Relaxed structures: Fd-3m La2Hf2O7(110) on F-43m ZnS(110)

1 cell of La2Hf2O7(110) on 4 of ZnS(110), with [1-10] along [1-10]; the film is strained by +0.0% and +0.0% in the plane and +0.1% along its normal. The learned potential PET-MAD placed the film on the substrate, for up to three pairs of terminations. DFT then relaxed up to 6 Å on each side of the interface, with the rest of the substrate held and the rest of the film rigid, and the same atoms of each slab alone.

The interface (20 Hf, 20 La, 70 O, 40 S and 40 Zn atoms), relaxed in r2SCAN+rVV10:
190
Lattice="7.595 0 0 0 10.7409 0 0 0 51.84" pbc="T T F"
S 3.796 4.121 6.693
S 7.593 4.121 6.693
S 3.796 9.491 6.693
S 7.593 9.491 6.693
Zn 1.896 3.067 7.258
Zn 5.693 3.067 7.258
Zn 1.896 8.438 7.258
Zn 5.693 8.438 7.258
Zn 0.002 5.366 8.633
Zn 3.799 5.366 8.633
Zn 0.002 10.737 8.633
Zn 3.799 10.737 8.633
S 1.9 1.343 8.735
S 5.697 1.343 8.735
S 1.9 6.714 8.735
S 5.697 6.714 8.735
Zn 1.9 2.696 10.641
Zn 5.697 2.696 10.641
S 0.001 4.047 10.592
S 3.799 4.047 10.592
Zn 1.9 8.066 10.641
Zn 5.697 8.066 10.641
S 0.001 9.418 10.592
S 3.799 9.418 10.592
Zn 0 0 12.512
Zn 3.798 0 12.512
S 1.899 1.343 12.512
S 5.696 1.343 12.512
Zn 0 5.37 12.512
Zn 3.798 5.37 12.512
S 1.899 6.713 12.512
S 5.696 6.713 12.512
Zn 1.899 2.685 14.411
Zn 5.696 2.685 14.411
S 0 4.028 14.411
S 3.798 4.028 14.411
Zn 1.899 8.056 14.411
Zn 5.696 8.056 14.411
S 0 9.398 14.411
S 3.798 9.398 14.411
Zn 0 0 16.309
Zn 3.798 0 16.309
S 1.899 1.343 16.309
S 5.696 1.343 16.309
Zn 0 5.37 16.309
Zn 3.798 5.37 16.309
S 1.899 6.713 16.309
S 5.696 6.713 16.309
Zn 1.899 2.685 18.208
Zn 5.696 2.685 18.208
S 0 4.028 18.208
S 3.798 4.028 18.208
Zn 1.899 8.056 18.208
Zn 5.696 8.056 18.208
S 0 9.398 18.208
S 3.798 9.398 18.208
Zn 0.01 0 20.076
Zn 3.791 -0.001 20.076
S 1.9 1.364 20.105
S 5.698 1.352 20.112
Zn 0.015 5.381 20.119
Zn 3.786 5.381 20.118
S 1.901 6.734 20.138
S 5.698 6.699 20.096
Zn 1.901 2.809 21.94
Zn 5.7 2.821 21.927
S 0.003 9.309 21.924
S 3.801 9.309 21.925
S 0.006 4.12 22.081
S 3.798 4.12 22.081
Zn 5.699 7.939 22.071
Zn 1.902 7.918 22.189
Zn 3.886 0.278 23.34
Zn 7.515 0.277 23.34
S 1.903 1.257 23.74
S 5.701 1.477 23.862
Zn 3.87 5.566 24.025
Zn 7.533 5.568 24.028
S 5.7 6.943 24.088
S 1.904 6.782 24.164
O 4.039 4.474 25.658
O 7.367 4.473 25.659
La 1.904 2.96 26.078
Hf 5.703 3.27 26.117
O 4.179 1.934 26.54
O 7.227 1.934 26.54
O 1.906 1.077 27.718
La 0.037 5.963 27.782
La 3.775 5.966 27.773
O 5.702 4.071 27.921
O 1.907 4.423 27.876
O 1.907 7.477 27.935
O 5.703 7.117 27.963
O 5.703 10.516 27.963
Hf 3.888 0.679 28.085
Hf 7.52 0.679 28.085
O 0.354 9.931 29.437
O 3.458 9.931 29.435
O 4.099 1.951 29.546
O 7.309 1.952 29.546
Hf 1.906 8.533 29.693
La 5.702 8.601 29.669
Hf 5.704 3.342 29.885
La 1.908 3.417 29.933
O 4.145 4.618 30.159
O 7.263 4.619 30.156
O 0.332 7.295 30.184
O 3.48 7.295 30.186
La 0.035 0.497 31.745
La 3.776 0.496 31.745
O 1.906 1.901 31.721
O 5.705 2.409 31.712
O 1.907 5.082 31.72
Hf 3.817 5.981 31.726
Hf 7.591 5.981 31.725
O 1.907 9.461 31.702
O 5.704 9.941 31.691
O 5.704 6.781 31.759
O 4.146 4.597 33.278
O 7.262 4.596 33.275
O 0.349 7.282 33.277
O 3.464 7.282 33.278
La 1.907 3.254 33.618
Hf 5.704 3.255 33.617
Hf 1.908 8.624 33.619
La 5.704 8.625 33.62
O 4.146 1.91 33.957
O 7.262 1.912 33.96
O 0.353 9.97 33.962
O 3.462 9.968 33.962
Hf 0.008 0.569 35.518
Hf 3.807 0.572 35.518
O 1.907 1.438 35.523
O 5.705 4.119 35.518
O 1.908 4.595 35.519
La 0.008 5.938 35.518
La 3.805 5.94 35.519
O 5.704 7.282 35.518
O 1.905 7.758 35.517
O 5.705 10.444 35.514
O 4.147 1.912 37.076
O 7.261 1.912 37.077
O 0.348 9.968 37.077
O 3.465 9.966 37.074
La 1.906 3.255 37.419
Hf 5.705 3.253 37.419
Hf 1.906 8.626 37.416
La 5.704 8.625 37.417
O 4.15 4.599 37.761
O 7.26 4.597 37.761
O 0.348 7.281 37.756
O 3.464 7.283 37.759
La 0.008 0.57 39.318
La 3.805 0.567 39.317
O 1.906 1.912 39.317
O 5.703 2.387 39.316
O 1.908 5.073 39.313
Hf 0.009 5.942 39.317
Hf 3.806 5.939 39.317
O 5.705 6.808 39.322
O 1.907 9.49 39.317
O 5.705 9.966 39.318
O 7.282 4.576 40.847
O 0.349 7.284 40.842
O 3.464 7.286 40.842
O 4.128 4.577 40.85
Hf 5.704 3.323 41.135
La 1.906 3.396 41.119
Hf 1.907 8.551 41.341
La 5.703 8.61 41.367
O 4.12 1.948 41.519
O 7.288 1.948 41.521
O 0.366 9.946 41.67
O 3.447 9.945 41.672
Hf 3.899 0.714 43.026
Hf 7.511 0.711 43.025
O 5.708 4.105 43.032
O 5.703 7.143 43.08
O 1.905 7.466 43.109
O 5.705 10.532 43.092
O 1.906 4.352 43.16
La 0.034 5.952 43.213
La 3.777 5.956 43.22
O 1.908 1.189 43.352
O 4.234 1.901 44.627
O 7.18 1.901 44.628
Hf 5.705 3.42 44.843
La 1.904 3.081 44.98
O 4.016 4.538 45.183
O 7.395 4.54 45.186

The strained slab of Fd-3m La2Hf2O7(110) alone (20 Hf, 20 La and 70 O atoms), relaxed in r2SCAN+rVV10:
110
Lattice="7.595 0 0 0 10.7409 0 0 0 33.6" pbc="T T F"
O 4.017 4.521 7.131
O 7.404 4.52 7.13
La 1.907 3.07 7.334
Hf 5.709 3.408 7.47
O 4.234 1.896 7.678
O 7.186 1.895 7.677
O 1.911 1.162 8.931
La 0.029 5.913 9.11
La 3.794 5.912 9.108
O 1.911 4.351 9.166
O 5.709 7.136 9.189
O 1.911 7.452 9.184
O 5.708 10.547 9.221
Hf 3.897 0.726 9.291
Hf 7.52 0.725 9.292
O 5.709 4.078 9.282
O 0.377 9.949 10.627
O 3.445 9.95 10.627
O 4.106 1.964 10.789
O 7.311 1.964 10.789
Hf 1.911 8.54 10.922
La 5.709 8.636 10.882
Hf 5.709 3.324 11.214
La 1.912 3.399 11.231
O 4.149 4.608 11.467
O 7.269 4.608 11.466
O 0.336 7.313 11.457
O 3.486 7.314 11.459
O 5.708 9.93 12.943
La 0.042 0.483 13.005
La 3.778 0.48 13.004
O 1.911 1.883 13.005
O 5.709 2.362 13.002
O 1.911 5.09 12.999
Hf 0.002 5.999 13.001
Hf 3.82 5.999 13.002
O 5.709 6.781 13.042
O 1.911 9.468 12.958
O 7.266 4.603 14.55
O 4.15 4.605 14.553
O 0.354 7.29 14.552
O 3.468 7.29 14.553
La 1.911 3.262 14.892
Hf 5.708 3.263 14.892
Hf 1.912 8.632 14.894
La 5.708 8.633 14.895
O 4.15 1.918 15.231
O 7.266 1.92 15.235
O 0.357 9.977 15.237
O 3.467 9.975 15.237
Hf 0.012 0.576 16.793
Hf 3.811 0.579 16.792
O 1.912 1.445 16.797
O 5.709 4.127 16.793
O 1.912 4.603 16.793
La 0.012 5.945 16.793
La 3.809 5.948 16.794
O 5.708 7.29 16.793
O 1.91 7.765 16.792
O 5.71 10.451 16.789
O 3.469 9.974 18.349
O 4.151 1.919 18.351
O 7.266 1.919 18.352
O 0.353 9.975 18.352
La 1.911 3.262 18.694
Hf 5.709 3.261 18.693
Hf 1.91 8.633 18.691
La 5.708 8.633 18.692
O 4.154 4.607 19.036
O 7.264 4.605 19.036
O 0.352 7.288 19.03
O 3.468 7.29 19.034
La 0.012 0.577 20.593
La 3.81 0.575 20.591
O 1.911 1.92 20.592
O 5.707 2.395 20.591
O 1.912 5.081 20.588
Hf 0.013 5.95 20.591
Hf 3.81 5.947 20.592
O 5.709 6.816 20.596
O 1.912 9.497 20.592
O 5.71 9.973 20.592
O 4.132 4.585 22.125
O 7.286 4.584 22.122
O 0.354 7.292 22.116
O 3.469 7.293 22.116
Hf 5.708 3.331 22.409
La 1.91 3.404 22.393
Hf 1.911 8.559 22.615
La 5.707 8.617 22.641
O 4.124 1.955 22.794
O 7.292 1.956 22.796
O 0.371 9.953 22.945
O 3.451 9.953 22.947
Hf 3.903 0.722 24.3
Hf 7.515 0.719 24.299
O 5.712 4.112 24.306
O 1.91 4.36 24.434
O 5.707 7.151 24.355
O 1.909 7.473 24.384
O 5.709 10.54 24.367
La 0.038 5.96 24.488
La 3.782 5.963 24.495
O 1.912 1.196 24.627
O 4.238 1.909 25.902
O 7.184 1.909 25.903
Hf 5.709 3.427 26.118
La 1.908 3.089 26.254
O 4.02 4.546 26.458
O 7.399 4.548 26.46
